Relaxed surfaces of Ni2FeCo2 (P4/mmm)

Miller indices refer to the conventional cell with roughly a = 3.5 Å, c = 17.6 Å. A slab's termination, or an adsorbate's site, needn't be the most stable one. Unless it was free, the lattice is the bulk crystal's, which may come from another functional.

A (115) slab (32 Co, 16 Fe and 32 Ni atoms, net moment 121.3 μB), relaxed in RPBE:
80
Lattice="5.034 0 0 2.517 21.9625 0 0 0 20.3748" pbc="T T F"
Ni 2.517 1.571 7.105
Fe 5.034 1.568 7.131
Co 5.034 5.944 7.136
Co 1.263 8.101 7.128
Co 3.771 8.101 7.128
Ni 2.517 10.319 7.118
Fe 5.034 10.317 7.129
Ni 3.774 12.527 7.115
Ni 6.295 12.527 7.115
Fe 2.517 14.714 7.147
Co 5.034 14.724 7.147
Ni 3.775 16.924 7.13
Ni 6.293 16.924 7.13
Fe 5.034 19.112 7.144
Ni 3.784 21.331 7.135
Ni 6.284 21.331 7.135
Co 1.271 3.78 7.167
Co 3.763 3.78 7.167
Co 2.517 5.945 7.171
Co 2.517 19.125 7.151
Fe 2.517 0.134 9.132
Co 1.255 2.332 9.14
Co 3.78 2.332 9.14
Co 2.517 4.501 9.149
Co 5.034 4.509 9.143
Co 1.256 6.665 9.127
Co 3.779 6.665 9.127
Fe 2.517 8.863 9.111
Co 2.517 13.267 9.131
Fe 5.034 13.265 9.12
Fe 2.517 17.674 9.123
Co 5.034 17.691 9.141
Ni 5.034 0.126 9.158
Ni 5.034 8.863 9.15
Ni 3.777 11.063 9.16
Ni 6.292 11.063 9.16
Ni 3.771 15.469 9.167
Ni 6.298 15.469 9.167
Ni 3.778 19.877 9.164
Ni 6.29 19.877 9.164
Co 1.261 0.875 11.248
Co 3.772 0.875 11.248
Co 2.517 3.03 11.232
Co 5.034 3.038 11.226
Co 1.262 5.207 11.234
Co 3.771 5.207 11.234
Ni 2.517 7.413 11.217
Fe 5.034 7.406 11.243
Ni 1.256 9.625 11.211
Ni 3.778 9.625 11.211
Co 5.034 11.811 11.234
Ni 3.77 14.033 11.207
Ni 6.297 14.033 11.207
Co 2.517 16.235 11.244
Ni 3.776 18.439 11.215
Ni 6.291 18.439 11.215
Ni 5.034 20.639 11.224
Fe 2.517 11.828 11.251
Fe 5.034 16.237 11.254
Fe 2.517 20.639 11.264
Co 2.517 1.595 13.239
Co 5.034 1.594 13.204
Co 1.246 3.759 13.208
Co 3.788 3.759 13.208
Fe 2.517 5.971 13.244
Ni 1.25 8.171 13.24
Ni 3.784 8.171 13.24
Co 2.517 10.377 13.223
Fe 5.034 10.39 13.23
Ni 3.775 12.578 13.245
Ni 6.293 12.578 13.245
Fe 2.517 14.788 13.228
Co 5.034 14.778 13.228
Fe 5.034 19.185 13.245
Co 3.771 21.401 13.246
Co 6.297 21.401 13.246
Ni 5.034 5.968 13.27
Ni 3.773 16.975 13.26
Ni 6.294 16.975 13.26
Ni 2.517 19.183 13.256

A (115) slab with C added as an adsorbate (1 C, 32 Co, 16 Fe and 32 Ni atoms, net moment 121 μB), relaxed in RPBE with the first 40 atoms held:
81
Lattice="5.034 0 0 2.517 21.9625 0 0 0 20.3748" pbc="T T F"
Ni 2.517 1.571 5.855
Fe 5.034 1.568 5.881
Co 1.271 3.78 5.917
Co 3.763 3.78 5.917
Co 2.517 5.945 5.921
Co 5.034 5.944 5.886
Co 1.263 8.101 5.878
Co 3.771 8.101 5.878
Ni 2.517 10.319 5.868
Fe 5.034 10.317 5.879
Ni 3.774 12.527 5.865
Ni 6.295 12.527 5.865
Fe 2.517 14.714 5.897
Co 5.034 14.724 5.897
Ni 3.775 16.924 5.88
Ni 6.293 16.924 5.88
Co 2.517 19.125 5.901
Fe 5.034 19.112 5.894
Ni 3.784 21.331 5.885
Ni 6.284 21.331 5.885
Fe 2.517 0.134 7.882
Ni 5.034 0.126 7.908
Co 1.255 2.332 7.89
Co 3.78 2.332 7.89
Co 2.517 4.501 7.899
Co 5.034 4.509 7.893
Co 1.256 6.665 7.877
Co 3.779 6.665 7.877
Fe 2.517 8.863 7.861
Ni 5.034 8.863 7.9
Ni 3.777 11.063 7.91
Ni 6.292 11.063 7.91
Co 2.517 13.267 7.881
Fe 5.034 13.265 7.87
Ni 3.771 15.469 7.917
Ni 6.298 15.469 7.917
Fe 2.517 17.674 7.873
Co 5.034 17.691 7.891
Ni 3.778 19.877 7.914
Ni 6.29 19.877 7.914
Co 1.258 0.883 9.998
Co 3.775 0.883 9.998
Co 2.517 3.034 9.979
Co 5.034 3.045 9.968
Co 1.263 5.214 9.984
Co 3.77 5.214 9.984
Ni 2.517 7.416 9.971
Fe 5.034 7.41 9.993
Ni 1.256 9.623 9.962
Ni 3.777 9.623 9.962
Fe 2.517 11.823 10.001
Co 5.034 11.806 9.986
Ni 3.772 14.023 9.956
Ni 6.295 14.023 9.956
Co 2.517 16.218 9.991
Fe 5.034 16.229 10.006
Ni 3.772 18.433 9.969
Ni 6.295 18.433 9.969
Fe 2.516 20.633 10.011
Ni 5.033 20.645 9.978
Co 5.033 1.63 11.947
Co 2.516 1.638 11.981
Co 1.244 3.78 11.954
Co 3.789 3.78 11.954
Fe 2.516 5.979 12.004
Ni 5.033 5.977 12.022
Ni 1.249 8.17 11.993
Ni 3.784 8.17 11.993
Co 2.516 10.366 11.977
Fe 5.033 10.378 11.986
Ni 3.775 12.558 11.996
Ni 6.292 12.558 11.996
Fe 2.516 14.749 11.979
Co 5.033 14.752 11.977
Ni 3.767 16.934 12.01
Ni 6.299 16.934 12.01
Ni 2.516 19.144 12.007
Fe 5.033 19.065 12.019
Co 3.72 21.424 12.034
Co 6.346 21.424 12.034
C 5.033 20.619 12.943

A (115) slab with C added as an adsorbate (1 C, 32 Co, 16 Fe and 32 Ni atoms, net moment 121.5 μB), relaxed in RPBE with the first 40 atoms held:
81
Lattice="5.034 0 0 2.517 21.9625 0 0 0 20.3748" pbc="T T F"
Ni 2.517 1.571 5.855
Fe 5.034 1.568 5.881
Co 1.271 3.78 5.917
Co 3.763 3.78 5.917
Co 2.517 5.945 5.921
Co 5.034 5.944 5.886
Co 1.263 8.101 5.878
Co 3.771 8.101 5.878
Ni 2.517 10.319 5.868
Fe 5.034 10.317 5.879
Ni 3.774 12.527 5.865
Ni 6.295 12.527 5.865
Fe 2.517 14.714 5.897
Co 5.034 14.724 5.897
Ni 3.775 16.924 5.88
Ni 6.293 16.924 5.88
Co 2.517 19.125 5.901
Fe 5.034 19.112 5.894
Ni 3.784 21.331 5.885
Ni 6.284 21.331 5.885
Fe 2.517 0.134 7.882
Ni 5.034 0.126 7.908
Co 1.255 2.332 7.89
Co 3.78 2.332 7.89
Co 2.517 4.501 7.899
Co 5.034 4.509 7.893
Co 1.256 6.665 7.877
Co 3.779 6.665 7.877
Fe 2.517 8.863 7.861
Ni 5.034 8.863 7.9
Ni 3.777 11.063 7.91
Ni 6.292 11.063 7.91
Co 2.517 13.267 7.881
Fe 5.034 13.265 7.87
Ni 3.771 15.469 7.917
Ni 6.298 15.469 7.917
Fe 2.517 17.674 7.873
Co 5.034 17.691 7.891
Ni 3.778 19.877 7.914
Ni 6.29 19.877 7.914
Co 3.763 5.247 9.928
Co 1.337 0.848 9.982
Co 3.8 0.839 10.005
Co 2.442 3.026 9.976
Co 4.967 3.01 10.001
Co 1.248 5.196 10.045
Ni 2.488 7.438 9.966
Fe 5.011 7.433 9.992
Ni 3.76 9.642 9.959
Ni 1.239 9.652 9.959
Fe 2.512 11.843 9.998
Co 5.026 11.827 9.982
Ni 3.777 14.035 9.957
Ni 6.301 14.035 9.957
Co 2.534 16.227 9.994
Fe 5.052 16.23 10.004
Ni 3.806 18.419 9.961
Ni 6.327 18.42 9.961
Fe 2.568 20.62 10.016
Ni 5.087 20.604 9.959
Co 3.411 4.068 11.949
Co 0.196 1.33 11.994
Co 2.72 1.671 12.033
Co 0.969 3.741 12.049
Fe 2.323 6.144 12.047
Ni 4.889 6.064 12.013
Ni 3.703 8.241 11.996
Ni 1.15 8.263 11.999
Co 2.473 10.411 11.974
Fe 4.985 10.435 11.989
Ni 3.757 12.594 11.999
Ni 6.276 12.59 11.998
Fe 2.519 14.776 11.984
Co 5.037 14.768 11.982
Ni 3.796 16.94 12.014
Ni 6.321 16.941 12.015
Ni 2.567 19.131 12.008
Fe 5.086 19.102 11.994
Co 3.916 21.29 11.992
Co 6.365 21.311 11.995
C 4.369 2.747 12.61

A (115) slab with O added as an adsorbate (32 Co, 16 Fe, 32 Ni and 1 O atoms, net moment 123.1 μB), relaxed in RPBE with the first 40 atoms held:
81
Lattice="5.034 0 0 2.517 21.9625 0 0 0 20.3748" pbc="T T F"
Ni 2.517 1.571 5.855
Fe 5.034 1.568 5.881
Co 1.271 3.78 5.917
Co 3.763 3.78 5.917
Co 2.517 5.945 5.921
Co 5.034 5.944 5.886
Co 1.263 8.101 5.878
Co 3.771 8.101 5.878
Ni 2.517 10.319 5.868
Fe 5.034 10.317 5.879
Ni 3.774 12.527 5.865
Ni 6.295 12.527 5.865
Fe 2.517 14.714 5.897
Co 5.034 14.724 5.897
Ni 3.775 16.924 5.88
Ni 6.293 16.924 5.88
Co 2.517 19.125 5.901
Fe 5.034 19.112 5.894
Ni 3.784 21.331 5.885
Ni 6.284 21.331 5.885
Fe 2.517 0.134 7.882
Ni 5.034 0.126 7.908
Co 1.255 2.332 7.89
Co 3.78 2.332 7.89
Co 2.517 4.501 7.899
Co 5.034 4.509 7.893
Co 1.256 6.665 7.877
Co 3.779 6.665 7.877
Fe 2.517 8.863 7.861
Ni 5.034 8.863 7.9
Ni 3.777 11.063 7.91
Ni 6.292 11.063 7.91
Co 2.517 13.267 7.881
Fe 5.034 13.265 7.87
Ni 3.771 15.469 7.917
Ni 6.298 15.469 7.917
Fe 2.517 17.674 7.873
Co 5.034 17.691 7.891
Ni 3.778 19.877 7.914
Ni 6.29 19.877 7.914
Co 1.256 0.86 9.983
Co 3.778 0.86 9.983
Co 2.517 3.025 10.001
Co 5.034 3.032 9.984
Co 1.265 5.192 9.995
Co 3.769 5.192 9.995
Ni 2.517 7.413 9.971
Fe 5.034 7.414 9.978
Ni 1.256 9.635 9.958
Ni 3.778 9.635 9.958
Fe 2.517 11.835 10
Co 5.034 11.82 9.984
Ni 3.771 14.034 9.958
Ni 6.297 14.034 9.958
Co 2.517 16.233 9.995
Fe 5.034 16.235 10.005
Ni 3.776 18.431 9.965
Ni 6.291 18.431 9.965
Fe 2.517 20.626 10.008
Ni 5.034 20.628 9.974
Co 5.034 1.562 11.94
Co 2.516 1.525 11.955
Co 1.219 3.715 12.041
Co 3.815 3.714 12.04
Ni 5.033 6.032 11.974
Ni 1.249 8.206 11.978
Ni 3.783 8.206 11.978
Co 2.517 10.388 11.973
Fe 5.033 10.41 11.984
Ni 3.774 12.585 11.996
Ni 6.293 12.585 11.996
Fe 2.517 14.786 11.984
Co 5.034 14.774 11.979
Ni 3.773 16.964 12.014
Ni 6.295 16.964 12.014
Ni 2.517 19.162 12.008
Fe 5.034 19.168 12
Co 3.764 21.367 11.99
Co 6.303 21.367 11.99
Fe 2.516 6.045 12.063
O 2.518 4.536 13.156

A (115) slab with O added as an adsorbate (32 Co, 16 Fe, 32 Ni and 1 O atoms, net moment 123 μB), relaxed in RPBE with the first 40 atoms held:
81
Lattice="5.034 0 0 2.517 21.9625 0 0 0 20.3748" pbc="T T F"
Ni 2.517 1.571 5.855
Fe 5.034 1.568 5.881
Co 1.271 3.78 5.917
Co 3.763 3.78 5.917
Co 2.517 5.945 5.921
Co 5.034 5.944 5.886
Co 1.263 8.101 5.878
Co 3.771 8.101 5.878
Ni 2.517 10.319 5.868
Fe 5.034 10.317 5.879
Ni 3.774 12.527 5.865
Ni 6.295 12.527 5.865
Fe 2.517 14.714 5.897
Co 5.034 14.724 5.897
Ni 3.775 16.924 5.88
Ni 6.293 16.924 5.88
Co 2.517 19.125 5.901
Fe 5.034 19.112 5.894
Ni 3.784 21.331 5.885
Ni 6.284 21.331 5.885
Fe 2.517 0.134 7.882
Ni 5.034 0.126 7.908
Co 1.255 2.332 7.89
Co 3.78 2.332 7.89
Co 2.517 4.501 7.899
Co 5.034 4.509 7.893
Co 1.256 6.665 7.877
Co 3.779 6.665 7.877
Fe 2.517 8.863 7.861
Ni 5.034 8.863 7.9
Ni 3.777 11.063 7.91
Ni 6.292 11.063 7.91
Co 2.517 13.267 7.881
Fe 5.034 13.265 7.87
Ni 3.771 15.469 7.917
Ni 6.298 15.469 7.917
Fe 2.517 17.674 7.873
Co 5.034 17.691 7.891
Ni 3.778 19.877 7.914
Ni 6.29 19.877 7.914
Co 1.259 0.873 9.999
Co 3.775 0.873 9.999
Co 2.517 3.037 9.973
Co 5.034 3.043 9.969
Co 1.263 5.215 9.982
Co 3.771 5.215 9.982
Ni 2.517 7.418 9.97
Fe 5.034 7.412 9.992
Ni 1.257 9.625 9.962
Ni 3.777 9.625 9.962
Fe 2.517 11.824 10.001
Co 5.034 11.808 9.986
Ni 3.771 14.023 9.956
Ni 6.297 14.024 9.956
Co 2.517 16.221 9.991
Fe 5.034 16.226 9.997
Ni 3.783 18.43 9.962
Ni 6.285 18.43 9.961
Fe 2.517 20.647 10.034
Ni 5.034 20.637 9.982
Co 5.033 1.616 11.937
Co 2.517 1.664 11.97
Co 1.238 3.783 11.953
Co 3.795 3.783 11.953
Fe 2.516 5.982 12.003
Ni 5.034 5.982 12.021
Ni 1.249 8.174 11.993
Ni 3.784 8.174 11.993
Co 2.517 10.37 11.977
Fe 5.034 10.382 11.986
Ni 3.775 12.563 11.996
Ni 6.293 12.563 11.996
Fe 2.517 14.761 11.982
Co 5.034 14.752 11.975
Ni 3.777 16.938 11.999
Ni 6.291 16.937 11.999
Ni 2.517 19.115 11.969
Fe 5.034 19.114 12.062
Co 3.732 21.428 12.058
Co 6.335 21.428 12.059
O 5.033 20.621 13.167

A (115) slab with O added as an adsorbate (32 Co, 16 Fe, 32 Ni and 1 O atoms, net moment 122.8 μB), relaxed in RPBE with the first 40 atoms held:
81
Lattice="5.034 0 0 2.517 21.9625 0 0 0 20.3748" pbc="T T F"
Ni 2.517 1.571 5.855
Fe 5.034 1.568 5.881
Co 1.271 3.78 5.917
Co 3.763 3.78 5.917
Co 2.517 5.945 5.921
Co 5.034 5.944 5.886
Co 1.263 8.101 5.878
Co 3.771 8.101 5.878
Ni 2.517 10.319 5.868
Fe 5.034 10.317 5.879
Ni 3.774 12.527 5.865
Ni 6.295 12.527 5.865
Fe 2.517 14.714 5.897
Co 5.034 14.724 5.897
Ni 3.775 16.924 5.88
Ni 6.293 16.924 5.88
Co 2.517 19.125 5.901
Fe 5.034 19.112 5.894
Ni 3.784 21.331 5.885
Ni 6.284 21.331 5.885
Fe 2.517 0.134 7.882
Ni 5.034 0.126 7.908
Co 1.255 2.332 7.89
Co 3.78 2.332 7.89
Co 2.517 4.501 7.899
Co 5.034 4.509 7.893
Co 1.256 6.665 7.877
Co 3.779 6.665 7.877
Fe 2.517 8.863 7.861
Ni 5.034 8.863 7.9
Ni 3.777 11.063 7.91
Ni 6.292 11.063 7.91
Co 2.517 13.267 7.881
Fe 5.034 13.265 7.87
Ni 3.771 15.469 7.917
Ni 6.298 15.469 7.917
Fe 2.517 17.674 7.873
Co 5.034 17.691 7.891
Ni 3.778 19.877 7.914
Ni 6.29 19.877 7.914
Ni 6.297 14.039 9.944
Co 1.261 0.874 9.999
Co 3.773 0.874 9.998
Co 2.518 3.025 9.98
Co 5.034 3.037 9.975
Co 1.264 5.2 9.981
Co 3.77 5.202 9.982
Ni 2.516 7.411 9.958
Fe 5.037 7.398 9.981
Ni 1.262 9.627 9.973
Ni 3.774 9.627 9.976
Fe 2.514 11.825 9.997
Co 5.033 11.806 9.987
Ni 3.771 14.014 9.973
Co 2.518 16.241 9.993
Fe 5.032 16.242 10.002
Ni 3.777 18.443 9.965
Ni 6.292 18.443 9.964
Fe 2.517 20.64 10.013
Ni 5.034 20.641 9.975
Co 2.517 1.592 11.991
Co 5.034 1.59 11.957
Co 1.247 3.749 11.959
Co 3.787 3.751 11.959
Ni 5.039 5.948 12.013
Fe 2.515 5.954 11.993
Ni 1.257 8.148 11.967
Ni 3.786 8.117 11.963
Co 2.49 10.364 12.044
Ni 6.289 12.627 11.957
Fe 2.515 14.819 11.972
Co 5.038 14.807 11.967
Ni 3.773 16.992 12.011
Ni 6.295 16.991 12.009
Ni 2.517 19.191 12.006
Fe 5.035 19.192 11.998
Co 3.773 21.402 12
Co 6.296 21.402 12
Fe 5.077 10.368 12.057
Ni 3.775 12.634 12.073
O 3.782 11.085 13.187
